Relaxed structures: P42/mnm Bi2MgO6(100) on Pbca HfO2(001)

1 cell of Bi2MgO6(100) on 1 of HfO2(001), with [010] along [100]; the film is strained by +4.4% and +2.1% in the plane and −3.8% along its normal. The learned potential PET-MAD placed the film on the substrate, for up to three pairs of terminations. DFT then relaxed up to 6 Å on each side of the interface, with the rest of the substrate held and the rest of the film rigid, and the same atoms of each slab alone.

The interface (20 Bi, 28 Hf, 10 Mg and 116 O atoms), relaxed in r2SCAN+rVV10:
174
Lattice="5.037 0 0 0 9.9676 0 0 0 56" pbc="T T F"
O 2.62 4.955 7.273
O 4.933 9.943 7.275
O 0.306 2.807 7.536
O 2.214 7.791 7.536
Hf 3.788 3.776 8.299
Hf 3.769 8.76 8.302
Hf 0.967 1.214 8.475
Hf 1.555 6.196 8.474
O 2.897 2.089 8.883
O 4.663 7.073 8.882
O 0.092 4.8 9.599
O 2.43 9.782 9.601
O 2.598 4.78 9.778
O 4.961 9.766 9.778
O 0.425 2.192 10.237
O 2.095 7.175 10.236
Hf 3.872 6.123 10.749
Hf 3.688 1.139 10.751
Hf 1.298 3.841 11.133
Hf 1.223 8.825 11.134
O 3.108 2.874 11.629
O 4.449 7.86 11.629
O 2.475 0.21 12.179
O 0.046 5.194 12.179
O 4.986 0.265 12.349
O 2.572 5.249 12.349
O 0.662 2.902 12.93
O 1.856 7.885 12.93
Hf 3.807 3.836 13.392
Hf 3.749 8.819 13.392
Hf 1.288 1.148 13.757
Hf 1.23 6.132 13.757
O 3.181 2.082 14.219
O 4.375 7.066 14.219
O 2.506 4.749 14.817
O 0.012 9.733 14.817
O 5.025 4.749 14.939
O 2.531 9.733 14.939
O 0.662 2.082 15.536
O 1.856 7.066 15.536
Hf 3.807 1.148 15.998
Hf 3.749 6.132 15.998
Hf 1.288 3.836 16.364
Hf 1.23 8.819 16.364
O 3.181 2.902 16.826
O 4.375 7.885 16.826
O 2.506 0.234 17.424
O 0.012 5.218 17.424
O 5.025 0.234 17.546
O 2.531 5.218 17.546
O 0.662 2.902 18.143
O 1.856 7.885 18.143
Hf 3.807 3.836 18.605
Hf 3.749 8.819 18.605
Hf 1.288 1.148 18.971
Hf 1.23 6.132 18.971
O 3.181 2.082 19.433
O 4.375 7.066 19.433
O 2.496 4.746 20.048
O 0.022 9.721 20.034
O 5.018 4.751 20.148
O 2.545 9.737 20.15
O 0.648 2.094 20.727
O 1.879 7.081 20.759
Hf 3.814 1.156 21.222
Hf 3.736 6.129 21.205
Hf 1.267 3.811 21.602
Hf 1.26 8.873 21.587
O 3.111 2.868 22.042
O 4.472 7.826 22.079
O 2.529 0.267 22.638
O 5.025 5.206 22.609
O 0.025 0.27 22.756
O 2.505 5.172 22.871
O 0.521 2.843 23.33
O 1.94 7.901 23.342
Hf 3.813 3.785 23.802
Hf 3.804 8.903 23.76
Hf 1.123 6.271 24.062
Hf 1.308 1.22 24.419
O 4.396 7.13 24.728
O 2.706 2.657 24.947
O 0.258 9.406 25.134
O 2.757 9.92 25.248
O 4.663 4.694 25.483
O 2.079 6.06 25.704
O 0.13 1.78 25.971
Bi 3.892 6.351 26.631
Bi 4.176 0.073 26.762
Mg 4.037 3.188 26.792
O 3.308 8.207 27.492
O 3.139 1.609 27.73
O 3.219 4.761 27.819
O 0.542 6.51 28.003
O 0.616 3.239 28.112
O 0.681 9.87 28.145
Bi 1.507 4.897 29.033
Mg 1.547 8.195 28.984
Bi 1.561 1.594 29.096
O 2.457 6.577 29.907
O 2.498 9.847 29.934
O 2.429 3.245 30.071
O 4.978 1.566 30.433
O 4.992 8.203 30.388
O 4.987 4.899 30.452
Mg 4.045 3.226 31.347
Bi 4.044 6.552 31.348
Bi 4.044 9.868 31.35
O 3.097 1.561 32.256
O 3.1 4.891 32.26
O 3.088 8.21 32.297
O 0.571 3.226 32.722
O 0.581 6.545 32.76
O 0.579 9.876 32.762
Bi 1.527 1.568 33.671
Bi 1.525 4.885 33.671
Mg 1.526 8.21 33.671
O 2.483 3.227 34.618
O 2.473 6.545 34.58
O 2.473 9.875 34.579
O 5.001 8.21 35.046
O 4.991 1.558 35.084
O 4.993 4.893 35.086
Mg 4.045 3.226 35.992
Bi 4.044 6.552 35.993
Bi 4.044 9.868 35.995
O 3.097 1.561 36.901
O 3.1 4.891 36.904
O 3.088 8.21 36.942
O 0.571 3.226 37.367
O 0.581 6.545 37.405
O 0.579 9.876 37.407
Bi 1.527 1.568 38.316
Bi 1.525 4.885 38.316
Mg 1.526 8.21 38.316
O 2.473 6.545 39.225
O 2.473 9.875 39.224
O 2.483 3.227 39.264
O 4.991 1.558 39.729
O 4.993 4.893 39.731
O 5.001 8.21 39.691
Mg 4.045 3.226 40.638
Bi 4.044 6.552 40.638
Bi 4.044 9.868 40.64
O 3.097 1.561 41.546
O 3.1 4.891 41.55
O 3.088 8.21 41.587
O 0.571 3.226 42.012
O 0.581 6.545 42.05
O 0.579 9.876 42.052
Bi 1.527 1.568 42.961
Bi 1.525 4.885 42.961
Mg 1.526 8.21 42.961
O 2.466 3.227 43.916
O 2.457 6.549 43.898
O 2.458 9.87 43.898
O 4.988 8.211 44.331
O 5.007 1.573 44.392
O 5.007 4.879 44.393
Mg 4.051 3.226 45.272
Bi 4.043 6.555 45.275
Bi 4.044 9.867 45.278
O 3.092 1.594 46.181
O 3.094 4.86 46.185
O 3.078 8.21 46.244
O 0.469 3.226 46.802
O 0.456 6.543 46.772
O 0.454 9.88 46.775
Bi 1.608 1.551 47.61
Bi 1.607 4.907 47.61
Mg 1.611 8.213 47.638
O 2.315 3.229 48.693
O 2.204 6.491 48.655
O 2.207 9.932 48.654

The strained slab of P42/mnm Bi2MgO6(100) alone (20 Bi, 10 Mg and 60 O atoms), relaxed in r2SCAN+rVV10:
90
Lattice="5.037 0 0 0 9.9676 0 0 0 38.4" pbc="T T F"
O 4.723 1.526 7.706
O 4.725 4.976 7.706
O 4.871 8.235 7.673
Mg 4.143 3.251 8.724
Bi 4.157 6.566 8.75
Bi 4.157 9.903 8.751
O 2.984 1.572 9.588
O 2.983 4.929 9.588
O 3.012 8.235 9.551
O 0.567 3.25 10.129
O 0.589 6.608 10.19
O 0.589 9.861 10.19
Bi 1.547 1.595 11.08
Bi 1.546 4.906 11.079
Mg 1.559 8.234 11.093
O 2.488 3.251 12.033
O 2.513 6.584 11.973
O 2.513 9.884 11.974
O 5.004 1.588 12.47
O 5.004 4.911 12.47
O 5.015 8.234 12.455
Mg 4.064 3.25 13.392
Bi 4.063 6.576 13.393
Bi 4.063 9.892 13.394
O 3.116 1.585 14.301
O 3.119 4.915 14.304
O 3.107 8.234 14.342
O 0.59 3.249 14.767
O 0.6 6.569 14.805
O 0.599 9.899 14.807
Bi 1.546 1.592 15.716
Bi 1.545 4.908 15.716
Mg 1.545 8.234 15.716
O 2.492 6.568 16.625
O 2.493 9.899 16.624
O 2.502 3.251 16.663
O 5.011 1.582 17.129
O 5.012 4.917 17.131
O 5.02 8.233 17.091
Mg 4.064 3.25 18.037
Bi 4.063 6.576 18.038
Bi 4.063 9.892 18.04
O 3.116 1.585 18.946
O 3.119 4.915 18.949
O 3.107 8.234 18.987
O 0.59 3.249 19.412
O 0.6 6.569 19.45
O 0.599 9.899 19.452
Bi 1.546 1.592 20.361
Bi 1.545 4.908 20.361
Mg 1.545 8.234 20.361
O 2.502 3.251 21.308
O 2.492 6.568 21.27
O 2.493 9.899 21.269
O 5.02 8.233 21.736
O 5.011 1.582 21.774
O 5.012 4.917 21.776
Mg 4.064 3.25 22.683
Bi 4.063 6.576 22.683
Bi 4.063 9.892 22.685
O 3.116 1.585 23.591
O 3.119 4.915 23.594
O 3.107 8.234 23.632
O 0.59 3.249 24.057
O 0.6 6.569 24.095
O 0.599 9.899 24.097
Bi 1.546 1.592 25.006
Bi 1.545 4.908 25.006
Mg 1.545 8.234 25.006
O 2.476 6.572 25.942
O 2.477 9.894 25.942
O 2.485 3.25 25.961
O 5.026 1.597 26.437
O 5.026 4.903 26.438
O 5.007 8.235 26.376
Mg 4.071 3.25 27.317
Bi 4.063 6.579 27.32
Bi 4.063 9.891 27.323
O 3.111 1.618 28.226
O 3.113 4.883 28.23
O 3.097 8.234 28.288
O 0.488 3.25 28.847
O 0.476 6.567 28.817
O 0.474 9.904 28.82
Bi 1.628 1.574 29.655
Bi 1.626 4.931 29.655
Mg 1.63 8.236 29.683
O 2.334 3.253 30.738
O 2.223 6.515 30.7
O 2.227 9.956 30.699

The interface (20 Bi, 28 Hf, 10 Mg and 116 O atoms), relaxed in r2SCAN+rVV10:
174
Lattice="5.037 0 0 0 9.9676 0 0 0 56" pbc="T T F"
O 2.62 4.955 7.092
O 4.933 9.943 7.094
O 0.306 2.807 7.356
O 2.214 7.791 7.355
Hf 3.788 3.776 8.119
Hf 3.769 8.76 8.121
Hf 0.967 1.214 8.294
Hf 1.555 6.196 8.294
O 2.897 2.089 8.702
O 4.663 7.073 8.701
O 0.092 4.8 9.418
O 2.43 9.782 9.42
O 2.598 4.78 9.597
O 4.961 9.766 9.598
O 0.425 2.192 10.056
O 2.095 7.175 10.055
Hf 3.688 1.139 10.571
Hf 3.872 6.123 10.568
Hf 1.298 3.841 10.953
Hf 1.223 8.825 10.953
O 3.108 2.874 11.449
O 4.449 7.86 11.448
O 2.475 0.21 11.999
O 0.046 5.194 11.998
O 4.986 0.265 12.169
O 2.572 5.249 12.168
O 0.662 2.902 12.749
O 1.856 7.885 12.749
Hf 3.807 3.836 13.211
Hf 3.749 8.819 13.211
Hf 1.288 1.148 13.577
Hf 1.23 6.132 13.577
O 3.181 2.082 14.039
O 4.375 7.066 14.039
O 2.506 4.749 14.636
O 0.012 9.733 14.636
O 5.025 4.749 14.758
O 2.531 9.733 14.758
O 0.662 2.082 15.356
O 1.856 7.066 15.356
Hf 3.807 1.148 15.818
Hf 3.749 6.132 15.818
Hf 1.288 3.836 16.184
Hf 1.23 8.819 16.184
O 3.181 2.902 16.646
O 4.375 7.885 16.646
O 2.506 0.234 17.243
O 0.012 5.218 17.243
O 5.025 0.234 17.365
O 2.531 5.218 17.365
O 0.662 2.902 17.963
O 1.856 7.885 17.963
Hf 3.807 3.836 18.425
Hf 3.749 8.819 18.425
Hf 1.288 1.148 18.791
Hf 1.23 6.132 18.791
O 3.181 2.082 19.253
O 4.375 7.066 19.253
O 0.061 9.701 19.832
O 2.494 4.725 19.865
O 5.005 4.771 20.002
O 2.565 9.752 19.983
O 0.626 2.152 20.515
O 1.815 7.03 20.576
Hf 3.868 1.14 21.007
Hf 3.719 6.162 21.068
Hf 1.234 3.892 21.441
Hf 1.313 8.787 21.392
O 4.205 7.939 21.839
O 3.037 2.768 21.963
O 0.239 0.35 22.389
O 2.752 0.09 22.534
O 4.958 5.252 22.532
O 2.441 5.252 22.599
O 0.598 2.896 23.205
O 1.248 7.949 23.269
Hf 3.728 3.854 23.619
Hf 4.276 8.996 23.687
Hf 1.584 1.222 23.854
Hf 1.064 6.169 24.251
O 3.096 2.255 24.743
O 4.199 7.214 24.799
O 0.269 0.365 24.998
O 2.465 4.845 25.011
O 2.926 9.558 25.119
O 4.95 4.539 25.224
O 1.479 7.192 25.905
Mg 3.763 1.128 26.278
Bi 3.208 7.996 26.548
Bi 3.55 4.593 26.746
O 2.742 2.858 27.464
O 2.7 9.702 27.652
O 0.165 1.366 27.786
O 2.984 6.245 27.802
O 0.258 4.598 27.922
O 5.002 8.068 27.865
Bi 0.973 9.629 28.837
Bi 1.086 2.933 28.893
Mg 1.024 6.317 28.856
O 2.006 4.624 29.756
O 1.936 7.953 29.753
O 1.907 1.295 29.877
O 4.479 2.978 30.22
O 4.53 6.303 30.25
O 4.487 9.646 30.279
Mg 3.551 1.318 31.17
Bi 3.55 4.644 31.17
Bi 3.55 7.96 31.172
O 2.606 2.984 32.082
O 2.595 6.302 32.119
O 2.603 9.621 32.078
O 0.077 1.318 32.544
O 0.087 4.637 32.582
O 0.086 7.968 32.584
Bi 1.032 2.977 33.493
Mg 1.032 6.302 33.493
Bi 1.034 9.628 33.493
O 1.989 1.319 34.441
O 1.979 4.637 34.402
O 1.98 7.967 34.401
O 4.499 2.985 34.908
O 4.507 6.302 34.868
O 4.498 9.618 34.906
Mg 3.551 1.318 35.815
Bi 3.55 4.644 35.815
Bi 3.55 7.96 35.817
O 2.606 2.984 36.727
O 2.603 9.621 36.723
O 2.595 6.302 36.764
O 0.077 1.318 37.189
O 0.087 4.637 37.227
O 0.086 7.968 37.229
Bi 1.032 2.977 38.138
Mg 1.032 6.302 38.138
Bi 1.034 9.628 38.139
O 1.979 4.637 39.047
O 1.98 7.967 39.046
O 1.989 1.319 39.086
O 4.507 6.302 39.513
O 4.499 2.985 39.553
O 4.498 9.618 39.551
Mg 3.551 1.318 40.46
Bi 3.55 4.644 40.46
Bi 3.55 7.96 40.462
O 2.606 2.984 41.372
O 2.595 6.302 41.409
O 2.603 9.621 41.368
O 0.077 1.318 41.834
O 0.087 4.637 41.872
O 0.086 7.968 41.874
Bi 1.032 2.977 42.783
Mg 1.032 6.302 42.783
Bi 1.034 9.628 42.783
O 1.956 4.665 43.702
O 1.962 1.327 43.781
O 1.97 7.96 43.757
O 4.51 2.969 44.227
O 4.492 9.677 44.211
O 4.732 6.318 44.44
Bi 3.541 4.631 45.03
Bi 3.541 8.061 45.138
Mg 3.569 1.329 45.176
O 2.601 3.023 46.047
O 2.619 6.3 46.034
O 2.582 9.68 46.131
Mg 0.746 6.308 46.514
O 4.952 4.555 46.591
O 4.947 8.054 46.646
O 0.042 1.319 46.694
Bi 1.088 2.987 47.456
Bi 1.135 9.702 47.669
O 1.19 5.889 48.545
O 1.941 1.542 48.621
O 1.631 4.711 48.883

The strained slab of P42/mnm Bi2MgO6(100) alone (20 Bi, 10 Mg and 60 O atoms), relaxed in r2SCAN+rVV10:
90
Lattice="5.037 0 0 0 9.9676 0 0 0 38.4" pbc="T T F"
O 4.226 3.054 7.524
O 4.371 6.314 7.49
O 4.223 9.572 7.523
Mg 3.644 1.33 8.541
Bi 3.658 4.645 8.567
Bi 3.657 7.982 8.568
O 2.483 3.009 9.405
O 2.513 6.313 9.369
O 2.485 9.619 9.406
O 0.066 1.329 9.946
O 0.089 4.687 10.008
O 0.089 7.94 10.008
Bi 1.046 2.984 10.896
Mg 1.06 6.313 10.91
Bi 1.047 9.642 10.897
O 2.013 4.663 11.791
O 2.013 7.963 11.791
O 1.989 1.33 11.851
O 4.504 2.99 12.288
O 4.515 6.313 12.273
O 4.505 9.635 12.288
Mg 3.564 1.329 13.21
Bi 3.563 4.655 13.21
Bi 3.563 7.971 13.212
O 2.619 2.994 14.122
O 2.617 9.632 14.118
O 2.608 6.313 14.159
O 0.09 1.328 14.584
O 0.101 4.648 14.622
O 0.099 7.978 14.625
Bi 1.045 2.987 15.533
Mg 1.045 6.313 15.533
Bi 1.047 9.638 15.534
O 1.993 4.647 16.442
O 1.993 7.978 16.441
O 2.002 1.33 16.481
O 4.512 2.996 16.948
O 4.521 6.313 16.908
O 4.511 9.629 16.946
Mg 3.564 1.329 17.855
Bi 3.563 4.655 17.855
Bi 3.563 7.971 17.857
O 2.619 2.994 18.767
O 2.608 6.313 18.805
O 2.617 9.632 18.763
O 0.09 1.328 19.229
O 0.101 4.648 19.267
O 0.099 7.978 19.27
Bi 1.045 2.987 20.178
Mg 1.045 6.313 20.178
Bi 1.047 9.638 20.179
O 2.002 1.33 21.126
O 1.993 4.647 21.087
O 1.993 7.978 21.086
O 4.512 2.996 21.593
O 4.521 6.313 21.553
O 4.511 9.629 21.591
Mg 3.564 1.329 22.5
Bi 3.563 4.655 22.5
Bi 3.563 7.971 22.502
O 2.619 2.994 23.412
O 2.608 6.313 23.45
O 2.617 9.632 23.408
O 0.09 1.328 23.874
O 0.101 4.648 23.912
O 0.099 7.978 23.915
Bi 1.045 2.987 24.823
Mg 1.045 6.313 24.823
Bi 1.047 9.638 24.824
O 1.969 4.676 25.742
O 1.975 1.337 25.821
O 1.983 7.97 25.797
O 4.524 2.979 26.268
O 4.505 9.688 26.251
O 4.745 6.329 26.48
Bi 3.554 4.642 27.071
Mg 3.582 1.339 27.217
Bi 3.554 8.072 27.178
O 2.615 3.033 28.087
O 2.632 6.31 28.074
O 2.595 9.69 28.171
O 4.965 4.566 28.631
Mg 0.759 6.319 28.554
O 0.055 1.33 28.734
O 4.96 8.064 28.687
Bi 1.101 2.998 29.496
Bi 1.148 9.713 29.71
O 1.203 5.9 30.585
O 1.954 1.553 30.661
O 1.644 4.721 30.923
